Relaxed structures from a DFT study of Al substituting for Ti at the coherent interface of C54 TiSi2(001) with O-terminated α-quartz SiO2(0001)

They can include metastable forms and reference structures, such as a clean host or a free molecule. Learned potentials proposed many of the starting structures, and made any amorphous part.

A periodic cell (AlO36Si53Ti18), relaxed in r2SCAN with the first 18 atoms held:
108
Lattice="7.1153 4.1324 0 -7.1577 4.1324 0 -1.769 0.4366 24.2586" pbc="T T T"
Si -3.811 5.605 0.044
Si -1.422 1.471 0.061
Si 0.935 5.606 0.055
Si -5.928 4.084 0.247
Si -1.172 4.086 0.249
Si 3.59 4.079 0.243
Si -2.284 0.858 21.632
Si -4.676 4.954 21.62
Si 0.068 4.98 21.626
O -5.15 3.595 22.317
O -0.385 3.609 22.315
O -2.787 7.751 22.315
O -2.396 1.996 22.814
O -4.781 6.104 22.794
O -0.05 6.122 22.802
Ti -5.499 3.092 24.097
Ti -0.74 3.095 24.093
Ti -3.137 7.232 24.092
Ti -0.156 0.714 2.198
Si -2.553 2.113 2.244
Si 2.208 2.108 2.239
Ti -2.557 4.847 2.197
Ti 2.201 4.845 2.193
Si -0.194 6.243 2.244
Si -4.929 3.42 2.276
Si -0.172 3.419 2.277
Si 4.586 3.419 2.276
Si -0.122 2.104 4.385
Si -2.583 3.464 4.369
Si 2.174 3.461 4.367
Ti -4.934 4.855 4.382
Ti -0.176 4.852 4.384
Ti 4.583 4.854 4.381
Si -2.526 6.235 4.383
Si 2.232 6.234 4.38
Si -0.226 7.594 4.366
Si 1.007 1.416 6.514
Ti -1.345 2.807 6.514
Ti 3.413 2.815 6.515
Si -3.695 4.223 6.5
Si 1.065 4.211 6.504
Si 5.826 4.219 6.499
Si -1.393 5.544 6.508
Si 3.363 5.547 6.502
Ti 1.013 6.946 6.511
Ti -3.689 2.827 8.615
Si -6.089 4.205 8.647
Si -1.318 4.205 8.638
Si 3.43 4.221 8.645
Si 1.02 5.592 8.649
Ti -1.367 6.956 8.62
Si -1.337 1.445 8.664
Ti 1.056 2.823 8.654
Si -3.752 5.592 8.665
Si -4.856 3.55 10.675
Si -0.098 3.615 10.721
Si 4.652 3.62 10.711
Si -0.196 6.191 10.726
Si -2.557 2.036 10.797
Si 2.196 1.997 10.812
Ti -2.52 4.888 10.803
Ti 2.233 4.919 10.828
Ti -0.135 0.765 10.877
Si 3.345 3.044 12.471
Si -1.405 3.067 12.478
Al 0.922 7.17 12.622
O -2.304 4.42 12.994
O 2.466 4.4 13.019
O -7.118 4.498 13
O -0.766 2.618 13.928
O -3.118 6.695 13.881
O 1.713 6.679 14.037
Si -0.044 1.239 14.378
Si -2.426 5.318 14.372
Si 2.357 5.28 14.426
O -0.951 5.529 14.975
O 3.832 5.454 15.023
O -5.717 5.569 14.968
O -0.896 0.515 15.54
O -3.347 4.641 15.503
O 1.421 4.55 15.524
Si -4.801 4.938 16.154
Si -0.024 4.902 16.161
Si 4.768 4.884 16.209
O -0.625 3.527 16.728
O -5.363 3.557 16.739
O 4.229 3.484 16.772
O -2.341 1.779 17.45
O 0.024 5.93 17.401
O -4.759 5.956 17.404
Si -1.438 2.988 18.017
Si -3.832 7.12 18.021
Si 0.916 7.132 18.003
O -2.38 4.128 18.649
O 2.399 4.151 18.634
O -7.151 4.126 18.651
O -0.406 2.502 19.155
O -2.856 6.613 19.194
O 1.93 6.637 19.152
Si -2.3 5.242 19.823
Si -7.05 5.255 19.813
Si 2.463 5.267 19.811
O -3.148 1.331 20.346
O -5.535 5.423 20.329
O -0.79 5.446 20.335
O -3.157 4.805 21.11
O 1.583 4.847 21.092
O -7.925 4.86 21.104

A periodic cell (AlO36Si53Ti18), relaxed in r2SCAN with the first 18 atoms held:
108
Lattice="7.1153 4.1324 0 -7.1577 4.1324 0 -1.769 0.4366 24.2586" pbc="T T T"
Si -3.811 5.605 0.044
Si -1.422 1.471 0.061
Si 0.935 5.606 0.055
Si -5.928 4.084 0.247
Si -1.172 4.086 0.249
Si 3.59 4.079 0.243
Si -2.284 0.858 21.632
Si -4.676 4.954 21.62
Si 0.068 4.98 21.626
O -5.15 3.595 22.317
O -0.385 3.609 22.315
O -2.787 7.751 22.315
O -2.396 1.996 22.814
O -4.781 6.104 22.794
O -0.05 6.122 22.802
Ti -5.499 3.092 24.097
Ti -0.74 3.095 24.093
Ti -3.137 7.232 24.092
Ti -0.18 0.666 2.193
Si -2.575 2.059 2.247
Si 2.186 2.059 2.236
Ti -2.582 4.799 2.191
Ti 2.175 4.8 2.186
Si -0.216 6.196 2.244
Si -4.953 3.372 2.273
Si -0.198 3.369 2.274
Si 4.563 3.377 2.273
Si 2.14 3.401 4.346
Si -0.153 2.053 4.383
Si -2.603 3.4 4.356
Ti -4.968 4.798 4.379
Ti -0.207 4.796 4.38
Ti 4.553 4.793 4.392
Si -2.554 6.179 4.375
Si 2.203 6.174 4.376
Si -0.265 7.539 4.365
Si 0.956 1.32 6.506
Ti -1.403 2.7 6.521
Ti 3.365 2.744 6.496
Si -3.736 4.121 6.481
Si 1.015 4.107 6.491
Si 5.781 4.112 6.532
Si -1.443 5.463 6.5
Si 3.313 5.463 6.509
Ti 0.969 6.86 6.501
Si -3.957 5.478 8.523
Ti -3.72 2.721 8.626
Si -1.301 4.117 8.597
Si 0.953 5.459 8.606
Si -1.413 1.305 8.713
Ti 0.933 2.726 8.659
Si -6.144 4.093 8.659
Si 3.387 4.129 8.67
Ti -1.441 6.824 8.673
Al -2.735 4.828 10.562
Si -5.024 3.284 10.667
Si -0.045 6.131 10.689
Si 2.053 2.072 10.795
Si 4.555 3.525 10.845
Si -0.164 3.589 10.845
Si -2.599 1.825 10.904
Ti -7.252 4.705 10.915
Ti 2.155 4.777 10.855
Si -1.608 3.108 12.603
Si 3.264 2.921 12.718
Ti -4.882 4.47 12.754
O -6.886 4.657 12.938
O 2.472 4.418 13.035
O -2.553 4.351 13.297
O -4.979 2.835 13.803
O -0.777 2.638 13.954
O -2.9 6.864 14.044
Si 2.486 5.51 14.314
Si -0.012 1.268 14.357
Si -2.365 5.427 14.549
O 3.969 5.502 14.941
O -0.846 5.54 14.995
O -5.656 5.579 14.966
O -0.821 0.495 15.516
O 1.555 4.872 15.486
O -3.277 4.847 15.739
Si 4.837 4.933 16.168
Si 0.113 5.003 16.183
Si -4.789 5.05 16.257
O -0.404 3.593 16.761
O 4.251 3.582 16.808
O -5.323 3.65 16.806
O -2.227 1.883 17.363
O 0.062 6.013 17.438
O -4.842 6.119 17.452
Si -1.338 3.074 17.984
Si 3.328 3.098 18.046
Si 0.931 7.218 18.052
O -2.313 4.213 18.579
O 2.413 4.28 18.63
O -7.164 4.207 18.654
O -5.19 2.607 19.228
O -0.404 2.573 19.2
O -2.877 6.664 19.213
Si -7.056 5.315 19.835
Si -2.297 5.28 19.803
Si 2.464 5.35 19.842
O -5.54 5.459 20.347
O -0.795 5.475 20.347
O -3.139 1.372 20.359
O -3.17 4.793 21.066
O -7.924 4.873 21.113
O 1.587 4.867 21.099

A slab (AlO36Si53Ti18), relaxed in r2SCAN with the first 18 atoms held:
108
Lattice="7.1153 4.1324 0 -7.1577 4.1324 0 0 0 37.04" pbc="T T F"
Si -4.676 4.954 15.169
Si 0.068 4.98 15.175
Si 4.831 4.99 15.181
O -5.15 3.595 15.866
O -0.385 3.609 15.864
O 4.371 3.619 15.863
O 2.377 1.972 16.343
O -2.396 1.996 16.363
O -0.05 6.122 16.351
Ti -0.74 3.095 17.642
Ti 4.021 3.1 17.641
Ti 1.616 7.224 17.646
Si -3.191 1.908 17.869
Si 1.578 1.91 17.852
Si -0.834 6.043 17.862
Si -0.539 0.388 18.054
Si -2.941 4.523 18.057
Si 1.821 4.516 18.051
O -0.459 1.637 6.489
O -2.864 5.777 6.495
O 1.91 5.778 6.49
O -0.681 2.896 7.474
O 4.079 2.904 7.481
O 1.686 7.036 7.476
Si -0.056 1.511 8.049
Si -2.457 5.648 8.053
Si 2.308 5.649 8.051
O 1.452 1.47 8.56
O -0.948 5.599 8.559
O 3.813 5.605 8.568
O -0.906 0.638 9.108
O -3.309 4.779 9.115
O 1.453 4.778 9.106
Si -4.786 4.989 9.727
Si -0.024 4.984 9.723
Si 4.735 4.982 9.728
O -5.322 3.576 10.294
O -0.553 3.568 10.286
O 4.198 3.57 10.295
O -2.347 1.85 11.001
O 2.394 1.86 10.998
O 0.001 5.986 10.996
Si -1.417 3.042 11.553
Si 3.328 3.045 11.559
Si 0.926 7.177 11.557
O 0.027 0.057 12.186
O -2.357 4.193 12.173
O 2.397 4.197 12.188
O -0.422 2.549 12.729
O 4.318 2.542 12.735
O 1.922 6.683 12.731
Si 0.103 1.165 13.362
Si -2.299 5.292 13.356
Si 2.457 5.304 13.366
O 1.61 1.322 13.904
O -0.797 5.474 13.904
O 3.959 5.486 13.915
O -3.164 4.828 14.638
O 1.584 4.859 14.649
O -0.771 0.735 14.651
Ti -4.345 5.243 20.006
Ti 0.413 5.241 20.005
Ti 5.174 5.243 20.009
Si -4.337 2.507 20.061
Si 0.426 2.505 20.056
Si -1.965 3.815 20.088
Si 2.795 3.817 20.086
Si -1.979 6.639 20.062
Si 0.395 7.951 20.088
Ti 0.432 1.111 22.207
Si -1.908 2.488 22.204
Si 2.843 2.488 22.196
Si -4.371 3.849 22.178
Si 0.38 3.847 22.18
Si 5.143 3.852 22.182
Ti -1.962 5.235 22.208
Ti 2.793 5.238 22.204
Si 0.444 6.615 22.2
Si -0.799 1.784 24.349
Ti -3.152 3.169 24.322
Ti 1.612 3.168 24.322
Si -5.5 4.561 24.322
Si -0.734 4.555 24.343
Si 4.024 4.575 24.328
Si -3.192 5.911 24.327
Si 1.557 5.896 24.331
Ti -0.79 7.301 24.317
Si -0.702 0.412 26.465
Si -3.142 1.814 26.477
Si 1.624 1.78 26.459
Ti -0.763 3.17 26.525
Ti 3.986 3.182 26.452
Si 1.616 4.524 26.477
Si -3.148 4.56 26.457
Si -0.823 5.926 26.465
Ti 1.604 7.291 26.451
Ti -1.954 1.144 28.61
Si 0.44 2.043 28.598
Si 2.798 3.997 28.594
Si -1.965 4.292 28.596
Ti 0.427 5.192 28.611
Si 2.79 6.472 28.589
Si -1.887 6.712 28.58
Si 0.318 7.887 28.585
Ti -4.342 5.232 28.672
Si 1.696 2.994 30.396
Al -0.762 3.168 30.412
Si -3.22 3.337 30.392

A slab (O36Si53Ti19, net moment 0.4 μB), relaxed in r2SCAN with the first 18 atoms held:
108
Lattice="7.1153 4.1324 0 -7.1577 4.1324 0 0 0 37.04" pbc="T T F"
Si -4.676 4.954 15.169
Si 0.068 4.98 15.175
Si 4.831 4.99 15.181
O -5.15 3.595 15.866
O -0.385 3.609 15.864
O 4.371 3.619 15.863
O 2.377 1.972 16.343
O -2.396 1.996 16.363
O -0.05 6.122 16.351
Ti -0.74 3.095 17.642
Ti 4.021 3.1 17.641
Ti 1.616 7.224 17.646
Si -3.191 1.908 17.869
Si 1.578 1.91 17.852
Si -0.834 6.043 17.862
Si -0.539 0.388 18.054
Si -2.941 4.523 18.057
Si 1.821 4.516 18.051
O -0.459 1.626 6.483
O -2.865 5.77 6.49
O 1.91 5.769 6.484
O -0.681 2.888 7.466
O 4.079 2.897 7.476
O 1.686 7.029 7.469
Si -0.056 1.504 8.043
Si -2.458 5.641 8.049
Si 2.308 5.643 8.046
O 1.451 1.465 8.556
O -0.948 5.593 8.555
O 3.813 5.6 8.563
O -0.907 0.632 9.103
O -3.309 4.774 9.111
O 1.452 4.774 9.103
Si -4.787 4.985 9.724
Si -0.024 4.981 9.719
Si 4.735 4.979 9.724
O -5.323 3.572 10.291
O -0.553 3.565 10.284
O 4.197 3.568 10.293
O -2.347 1.847 10.997
O 2.395 1.857 10.995
O -0.001 5.984 10.992
Si -1.417 3.039 11.55
Si 3.328 3.042 11.557
Si 0.926 7.173 11.554
O 0.027 0.054 12.186
O -2.356 4.189 12.172
O 2.397 4.193 12.188
O -0.422 2.546 12.726
O 4.318 2.539 12.732
O 1.921 6.679 12.728
Si 0.103 1.162 13.361
Si -2.298 5.29 13.354
Si 2.457 5.301 13.364
O 1.61 1.321 13.904
O -0.797 5.472 13.904
O 3.959 5.484 13.915
O -0.771 0.734 14.65
O -3.164 4.827 14.638
O 1.584 4.858 14.649
Ti -4.344 5.244 20.007
Ti 0.414 5.242 20.005
Ti 5.174 5.244 20.009
Si -4.336 2.509 20.061
Si 0.426 2.506 20.055
Si -1.965 3.815 20.088
Si 2.795 3.818 20.087
Si -1.979 6.641 20.063
Si 0.395 7.951 20.088
Ti 0.431 1.113 22.205
Si -1.909 2.489 22.205
Si 2.844 2.487 22.196
Si 0.38 3.848 22.182
Si -4.373 3.852 22.178
Si 5.145 3.852 22.182
Ti -1.963 5.235 22.206
Ti 2.792 5.24 22.203
Si 0.44 6.617 22.199
Ti -3.154 3.173 24.321
Ti 1.613 3.167 24.321
Si -5.5 4.574 24.321
Si -0.732 4.555 24.346
Si 4.025 4.579 24.325
Si -3.194 5.901 24.327
Si 1.555 5.896 24.329
Ti -0.791 7.302 24.321
Si -0.802 1.787 24.351
Ti 3.999 3.172 26.439
Ti 1.586 7.304 26.438
Si -0.701 0.418 26.478
Si -3.141 1.816 26.467
Si 1.601 1.789 26.482
Ti -0.765 3.172 26.534
Si 1.611 4.527 26.467
Si -3.131 4.553 26.481
Si -0.829 5.923 26.478
Si 2.856 3.974 28.528
Si 2.729 6.5 28.526
Ti -1.965 1.178 28.632
Ti 0.434 5.163 28.632
Si -1.892 6.706 28.595
Si 0.321 7.9 28.597
Si 0.406 2.092 28.66
Si -1.936 4.251 28.663
Ti -4.345 5.235 28.664
Si 1.701 3.148 30.337
Si -3.231 3.191 30.337
Ti -0.765 3.169 30.578

A slab (AlO36Si53Ti18), relaxed in r2SCAN with the first 18 atoms held:
108
Lattice="7.1153 4.1324 0 -7.1577 4.1324 0 0 0 37.04" pbc="T T F"
Si -4.676 4.954 15.169
Si 0.068 4.98 15.175
Si 4.831 4.99 15.181
O -5.15 3.595 15.866
O -0.385 3.609 15.864
O 4.371 3.619 15.863
O 2.377 1.972 16.343
O -2.396 1.996 16.363
O -0.05 6.122 16.351
Ti -0.74 3.095 17.642
Ti 4.021 3.1 17.641
Ti 1.616 7.224 17.646
Si -3.191 1.908 17.869
Si 1.578 1.91 17.852
Si -0.834 6.043 17.862
Si -0.539 0.388 18.054
Si -2.941 4.523 18.057
Si 1.821 4.516 18.051
O -0.459 1.625 6.485
O -2.864 5.766 6.492
O 1.908 5.764 6.486
O -0.683 2.887 7.468
O 4.076 2.895 7.476
O 1.683 7.026 7.469
Si -0.057 1.503 8.046
Si 2.306 5.641 8.048
Si -2.459 5.641 8.051
O 1.45 1.466 8.559
O -0.95 5.596 8.559
O 3.811 5.6 8.566
O -0.908 0.632 9.106
O -3.311 4.773 9.113
O 1.451 4.772 9.106
Si -4.788 4.984 9.726
Si -0.026 4.98 9.722
Si 4.733 4.978 9.727
O -5.325 3.571 10.291
O -0.556 3.564 10.284
O 4.195 3.566 10.293
O -2.349 1.846 11
O 2.394 1.855 10.998
O 0 5.981 10.996
Si -1.419 3.038 11.552
Si 3.327 3.041 11.558
Si 0.925 7.173 11.556
O 0.026 0.053 12.187
O -2.358 4.189 12.173
O 2.395 4.192 12.189
O -0.422 2.546 12.727
O 4.318 2.539 12.733
O 1.922 6.68 12.729
Si 0.103 1.162 13.361
Si -2.299 5.29 13.355
Si 2.457 5.301 13.365
O 1.61 1.321 13.903
O -0.796 5.472 13.903
O 3.96 5.485 13.914
O -3.164 4.828 14.639
O -0.77 0.734 14.651
O 1.585 4.859 14.65
Ti -4.343 5.244 20.008
Ti 0.416 5.243 20.004
Ti 5.174 5.244 20.009
Si -4.335 2.511 20.065
Si 0.424 2.506 20.055
Si -1.962 3.816 20.089
Si 2.795 3.817 20.088
Si -1.978 6.642 20.061
Si 0.397 7.949 20.085
Ti 0.436 1.107 22.199
Si -1.912 2.489 22.203
Si 2.847 2.488 22.204
Si -4.376 3.849 22.184
Si 0.392 3.848 22.174
Si 5.14 3.852 22.182
Ti -1.968 5.242 22.204
Ti 2.794 5.239 22.206
Si 0.444 6.62 22.199
Si -0.798 1.76 24.329
Ti -3.15 3.173 24.332
Ti 1.607 3.159 24.329
Si -5.496 4.579 24.333
Si -0.736 4.564 24.304
Si 4.018 4.572 24.338
Si -3.199 5.903 24.342
Si 1.569 5.908 24.329
Ti -0.789 7.311 24.324
Ti -0.774 3.185 26.433
Si -0.796 5.903 26.43
Si -0.711 0.422 26.506
Si 1.616 1.773 26.514
Ti 4.025 3.163 26.474
Si 1.649 4.536 26.454
Si -3.155 4.56 26.513
Si 3.977 5.932 26.495
Ti 1.595 7.303 26.457
Si 0.346 2.492 28.517
Si 2.826 3.915 28.573
Si -1.943 4.001 28.576
Ti 0.445 5.184 28.596
Si 2.765 6.505 28.573
Si -1.758 6.59 28.556
Si 0.384 7.952 28.64
Ti -1.939 1.189 28.693
Ti -4.397 5.181 28.752
Si -3.131 3.172 30.362
Si 1.496 3.313 30.391
Al 0.211 1.15 30.601

A slab (AlO36Si53Ti18), relaxed in r2SCAN with the first 18 atoms held:
108
Lattice="7.1153 4.1324 0 -7.1577 4.1324 0 0 0 37.04" pbc="T T F"
Si -4.676 4.954 15.169
Si 0.068 4.98 15.175
Si 4.831 4.99 15.181
O -5.15 3.595 15.866
O -0.385 3.609 15.864
O 4.371 3.619 15.863
O 2.377 1.972 16.343
O -2.396 1.996 16.363
O -0.05 6.122 16.351
Ti -0.74 3.095 17.642
Ti 4.021 3.1 17.641
Ti 1.616 7.224 17.646
Si -3.191 1.908 17.869
Si 1.578 1.91 17.852
Si -0.834 6.043 17.862
Si -0.539 0.388 18.054
Si -2.941 4.523 18.057
Si 1.821 4.516 18.051
O -0.458 1.627 6.485
O -2.862 5.767 6.49
O 1.91 5.769 6.485
O -0.68 2.889 7.468
O 4.081 2.896 7.474
O 1.689 7.029 7.471
Si -0.054 1.505 8.045
Si -2.455 5.641 8.049
Si 2.31 5.642 8.046
O 1.454 1.466 8.557
O -0.946 5.595 8.556
O 3.815 5.597 8.562
O -0.904 0.634 9.106
O -3.307 4.775 9.112
O 1.454 4.773 9.104
Si -4.785 4.986 9.725
Si -0.022 4.981 9.72
Si 4.737 4.979 9.725
O -5.321 3.574 10.292
O -0.552 3.566 10.284
O 4.201 3.567 10.294
O -2.347 1.849 10.997
O 2.396 1.859 10.995
O 0.002 5.983 10.993
Si -1.417 3.04 11.55
Si 3.329 3.043 11.557
Si 0.927 7.175 11.555
O 0.028 0.055 12.185
O -2.356 4.191 12.171
O 2.398 4.197 12.185
O -0.422 2.547 12.727
O 4.317 2.54 12.735
O 1.922 6.681 12.73
Si 0.103 1.163 13.361
Si -2.299 5.29 13.355
Si 2.457 5.302 13.364
O 1.61 1.321 13.904
O -0.797 5.473 13.904
O 3.959 5.485 13.915
O -0.771 0.734 14.65
O -3.164 4.827 14.638
O 1.583 4.857 14.647
Ti -4.343 5.245 20.006
Ti 0.416 5.243 20.003
Ti 5.174 5.245 20.007
Si -4.337 2.511 20.062
Si 0.424 2.509 20.058
Si -1.96 3.817 20.088
Si 2.797 3.816 20.087
Si -1.979 6.643 20.061
Si 0.397 7.95 20.087
Ti 0.436 1.11 22.202
Si -1.913 2.489 22.201
Si 2.847 2.488 22.199
Si 0.39 3.85 22.179
Si -4.37 3.852 22.18
Si 5.145 3.852 22.18
Ti -1.962 5.24 22.203
Ti 2.795 5.241 22.2
Si 0.447 6.619 22.197
Si -0.792 1.768 24.335
Ti -3.148 3.174 24.328
Ti 1.615 3.17 24.327
Si -5.495 4.58 24.324
Si -0.733 4.577 24.33
Si 4.024 4.578 24.323
Si -3.189 5.899 24.329
Si 1.566 5.899 24.327
Ti -0.787 7.304 24.323
Ti 4 3.171 26.438
Ti 1.597 7.309 26.436
Si 1.623 1.79 26.497
Ti -0.759 3.174 26.458
Si 1.621 4.544 26.486
Si 6.385 4.547 26.485
Si -3.14 4.556 26.496
Si -0.788 5.931 26.486
Si 3.976 5.934 26.488
Si 2.831 3.932 28.543
Si 2.763 6.545 28.542
Si 0.421 2.378 28.557
Si -1.941 3.967 28.558
Si -1.934 6.622 28.578
Si 0.376 7.984 28.577
Ti -1.959 1.131 28.721
Ti 0.438 5.211 28.72
Ti -4.339 5.237 28.75
Si -3.135 3.163 30.355
Si 1.613 3.182 30.356
Al -0.791 7.332 30.651

A slab (O36Si53Ti19, net moment 2 μB), relaxed in r2SCAN with the first 18 atoms held:
108
Lattice="7.1153 4.1324 0 -7.1577 4.1324 0 0 0 37.04" pbc="T T F"
Si -4.676 4.954 15.169
Si 0.068 4.98 15.175
Si 4.831 4.99 15.181
O -5.15 3.595 15.866
O -0.385 3.609 15.864
O 4.371 3.619 15.863
O 2.377 1.972 16.343
O -2.396 1.996 16.363
O -0.05 6.122 16.351
Ti -0.74 3.095 17.642
Ti 4.021 3.1 17.641
Ti 1.616 7.224 17.646
Si -3.191 1.908 17.869
Si 1.578 1.91 17.852
Si -0.834 6.043 17.862
Si -0.539 0.388 18.054
Si -2.941 4.523 18.057
Si 1.821 4.516 18.051
O -0.46 1.628 6.485
O -2.863 5.769 6.491
O 1.91 5.769 6.486
O -0.681 2.889 7.469
O 4.08 2.898 7.476
O 1.687 7.029 7.471
Si -0.055 1.505 8.045
Si -2.456 5.642 8.05
Si 2.309 5.642 8.047
O 1.453 1.466 8.557
O -0.947 5.595 8.557
O 3.814 5.598 8.564
O -0.905 0.633 9.107
O -3.308 4.775 9.112
O 1.453 4.773 9.104
Si -4.786 4.985 9.725
Si -0.023 4.981 9.72
Si 4.736 4.979 9.726
O -5.322 3.573 10.292
O -0.553 3.565 10.284
O 4.199 3.567 10.294
O -2.348 1.848 10.998
O 2.395 1.858 10.995
O 0.001 5.983 10.993
Si -1.417 3.039 11.551
Si 3.329 3.042 11.557
Si 0.927 7.174 11.555
O 0.027 0.054 12.185
O -2.356 4.19 12.172
O 2.397 4.195 12.187
O -0.422 2.546 12.727
O 4.317 2.539 12.734
O 1.922 6.68 12.729
Si 0.103 1.163 13.361
Si -2.299 5.29 13.355
Si 2.457 5.302 13.364
O 1.61 1.321 13.904
O -0.797 5.473 13.904
O 3.959 5.485 13.915
O -3.164 4.827 14.639
O 1.583 4.858 14.649
O -0.771 0.734 14.65
Ti -4.344 5.244 20.006
Ti 0.415 5.242 20.004
Ti 5.174 5.245 20.008
Si -4.337 2.51 20.062
Si 0.424 2.507 20.056
Si -1.961 3.817 20.087
Si 2.796 3.817 20.087
Si -1.978 6.642 20.06
Si 0.396 7.95 20.086
Ti 0.435 1.11 22.201
Si -1.913 2.49 22.201
Si 2.847 2.487 22.2
Si 0.388 3.849 22.179
Si -4.373 3.852 22.181
Si 5.144 3.85 22.18
Ti -1.963 5.24 22.202
Ti 2.794 5.24 22.202
Si 0.445 6.621 22.198
Si -0.793 1.772 24.332
Ti -3.152 3.176 24.328
Ti 1.615 3.166 24.328
Si -5.492 4.578 24.326
Si -0.736 4.572 24.327
Si 4.023 4.574 24.324
Si -3.196 5.898 24.331
Si 1.561 5.9 24.328
Ti -0.789 7.303 24.322
Ti 3.997 3.17 26.447
Ti 1.594 7.308 26.446
Si -0.723 0.423 26.466
Si 1.618 1.791 26.509
Ti -0.763 3.173 26.464
Si 1.627 4.535 26.48
Si -3.142 4.554 26.508
Si -0.801 5.92 26.469
Si 3.963 5.941 26.48
Si 0.413 2.38 28.574
Si 2.835 3.939 28.558
Si -1.939 3.962 28.575
Si 2.755 6.534 28.556
Si -1.96 6.614 28.584
Si 0.394 7.99 28.58
Ti 0.427 5.222 28.669
Ti 5.162 5.251 28.666
Ti -4.341 5.236 28.753
Si -3.087 3.079 30.367
Si 1.565 3.256 30.367
Ti -0.79 7.326 30.574
